Relaxed crystal structures

CaVOS2 (P-1), relaxed in r2SCAN:
{"group": "P-1", "cell": {"a": 5.906, "b": 7.13, "c": 8.868, "alpha": 66.31, "beta": 84.02, "gamma": 72.39}, "sites": [["Ca", "2i", 0.0299, 0.0158, 0.2026], ["Ca", "2i", 0.0332, 0.5188, 0.1968], ["V", "2i", 0.4738, 0.7425, 0.5275], ["V", "2i", 0.4997, 0.7807, 0.9998], ["O", "2i", 0.1967, 0.7998, 0.0553], ["O", "2i", 0.1975, 0.2954, 0.0572], ["S", "2i", 0.2274, 0.5847, 0.4582], ["S", "2i", 0.2321, 0.0912, 0.4587], ["S", "2i", 0.3993, 0.624, 0.8005], ["S", "2i", 0.4015, 0.1303, 0.7898]]}

V2OS2 (I4/mmm), relaxed in r2SCAN:
{"group": "I4/mmm", "cell": {"a": 3.881, "c": 11.471}, "sites": [["V", "4c", 0, 0.5, 0], ["O", "2a", 0, 0, 0], ["S", "4e", 0, 0, 0.3642]]}

CaV2O5 (C2/c), relaxed in r2SCAN:
{"group": "C2/c", "cell": {"a": 6.757, "b": 8.868, "c": 7.077, "beta": 113.19}, "sites": [["Ca", "4e", 0, 0.18, 0.25], ["V", "4b", 0.5, 0, 0.5], ["V", "4e", 0, 0.1779, 0.75], ["O", "4e", 0.5, 0.0599, 0.75], ["O", "8f", 0.1853, 0.0578, 0.9162], ["O", "8f", 0.392, 0.2131, 0.3907]]}

CaV2O4S (P-1), relaxed in r2SCAN:
{"group": "P-1", "cell": {"a": 5.392, "b": 5.988, "c": 7.612, "alpha": 96.86, "beta": 109.1, "gamma": 105.45}, "sites": [["Ca", "2i", 0.1091, 0.3891, 0.7496], ["V", "1a", 0, 0, 0], ["V", "1h", 0.5, 0.5, 0.5], ["V", "2i", 0.3827, 0.9931, 0.6861], ["O", "2i", 0.2352, 0.0212, 0.8488], ["O", "2i", 0.2579, 0.6913, 0.5562], ["O", "2i", 0.2622, 0.9129, 0.2031], ["O", "2i", 0.2867, 0.1865, 0.5494], ["S", "2i", 0.2613, 0.4075, 0.1572]]}

CaVO2(SO3) (P-1), relaxed in r2SCAN:
{"group": "P-1", "cell": {"a": 5.384, "b": 5.747, "c": 7.508, "alpha": 112.46, "beta": 94.04, "gamma": 110.58}, "sites": [["Ca", "2i", 0.3666, 0.7575, 0.2359], ["V", "1a", 0, 0, 0], ["V", "1b", 0, 0, 0.5], ["S", "2i", 0.3701, 0.6862, 0.7866], ["O", "2i", 0.0665, 0.9896, 0.2311], ["O", "2i", 0.1214, 0.6638, 0.8842], ["O", "2i", 0.246, 0.874, 0.5199], ["O", "2i", 0.3122, 0.3963, 0.6385], ["O", "2i", 0.4011, 0.2676, 0.0434]]}

VSO4 (Cmcm), relaxed in r2SCAN:
{"group": "Cmcm", "cell": {"a": 5.278, "b": 8.11, "c": 6.415}, "sites": [["V", "4a", 0, 0, 0], ["S", "4c", 0, 0.3522, 0.25], ["O", "8f", 0, 0.2547, 0.0595], ["O", "8g", 0.2302, 0.4623, 0.25]]}

CaV4O5 (I4/m), relaxed in r2SCAN:
{"group": "I4/m", "cell": {"a": 6.918, "c": 4.395}, "sites": [["Ca", "2a", 0, 0, 0], ["V", "8h", 0.3942, 0.1993, 0], ["O", "2b", 0, 0, 0.5], ["O", "8h", 0.3174, 0.897, 0]]}

Ca2V3O5 (P42/m), relaxed in r2SCAN:
{"group": "P4_2/m", "cell": {"a": 7.078, "c": 4.504}, "sites": [["Ca", "4j", 0.295, 0.3882, 0], ["V", "2d", 0.5, 0, 0], ["V", "4j", 0.0923, 0.8005, 0], ["O", "2c", 0, 0.5, 0], ["O", "4j", 0.1959, 0.0797, 0], ["O", "4j", 0.6132, 0.2853, 0]]}

Ca2V3O5 (P42), relaxed in PBEsol:
{"group": "P4_2", "cell": {"a": 6.952, "c": 4.44}, "sites": [["Ca", "4d", 0.113, 0.2042, 0], ["V", "2c", 0, 0.5, 0.4724], ["V", "4d", 0.2986, 0.5941, 0.0287], ["O", "2c", 0, 0.5, 0.9644], ["O", "4d", 0.1153, 0.216, 0.4995], ["O", "4d", 0.3045, 0.5761, 0.5191]]}

Ca2V3S5 (P42/m), relaxed in r2SCAN:
{"group": "P4_2/m", "cell": {"a": 8.368, "c": 5.352}, "sites": [["Ca", "4j", 0.2993, 0.3859, 0], ["V", "2d", 0.5, 0, 0], ["V", "4j", 0.0894, 0.7969, 0], ["S", "2c", 0, 0.5, 0], ["S", "4j", 0.1957, 0.0759, 0], ["S", "4j", 0.6156, 0.2844, 0]]}

Ca5V4O9 (I4/mmm), relaxed in r2SCAN:
{"group": "I4/mmm", "cell": {"a": 9.677, "c": 4.585}, "sites": [["Ca", "2a", 0, 0, 0], ["Ca", "8h", 0.3315, 0.3315, 0], ["V", "8i", 0.3375, 0, 0], ["O", "2b", 0, 0, 0.5], ["O", "8h", 0.167, 0.167, 0], ["O", "8j", 0.15, 0.5, 0]]}

Ca5V4O9 (C2/m), relaxed in PBEsol:
{"group": "C2/m", "cell": {"a": 10.39, "b": 9.601, "c": 4.532, "beta": 113.83}, "sites": [["Ca", "2a", 0, 0, 0], ["Ca", "8j", 0.1697, 0.1676, 0.6654], ["V", "4g", 0, 0.3363, 0], ["V", "4i", 0.3452, 0, 0.3087], ["O", "2c", 0, 0, 0.5], ["O", "4h", 0, 0.3484, 0.5], ["O", "4i", 0.355, 0, 0.8296], ["O", "8j", 0.1685, 0.1654, 0.163]]}
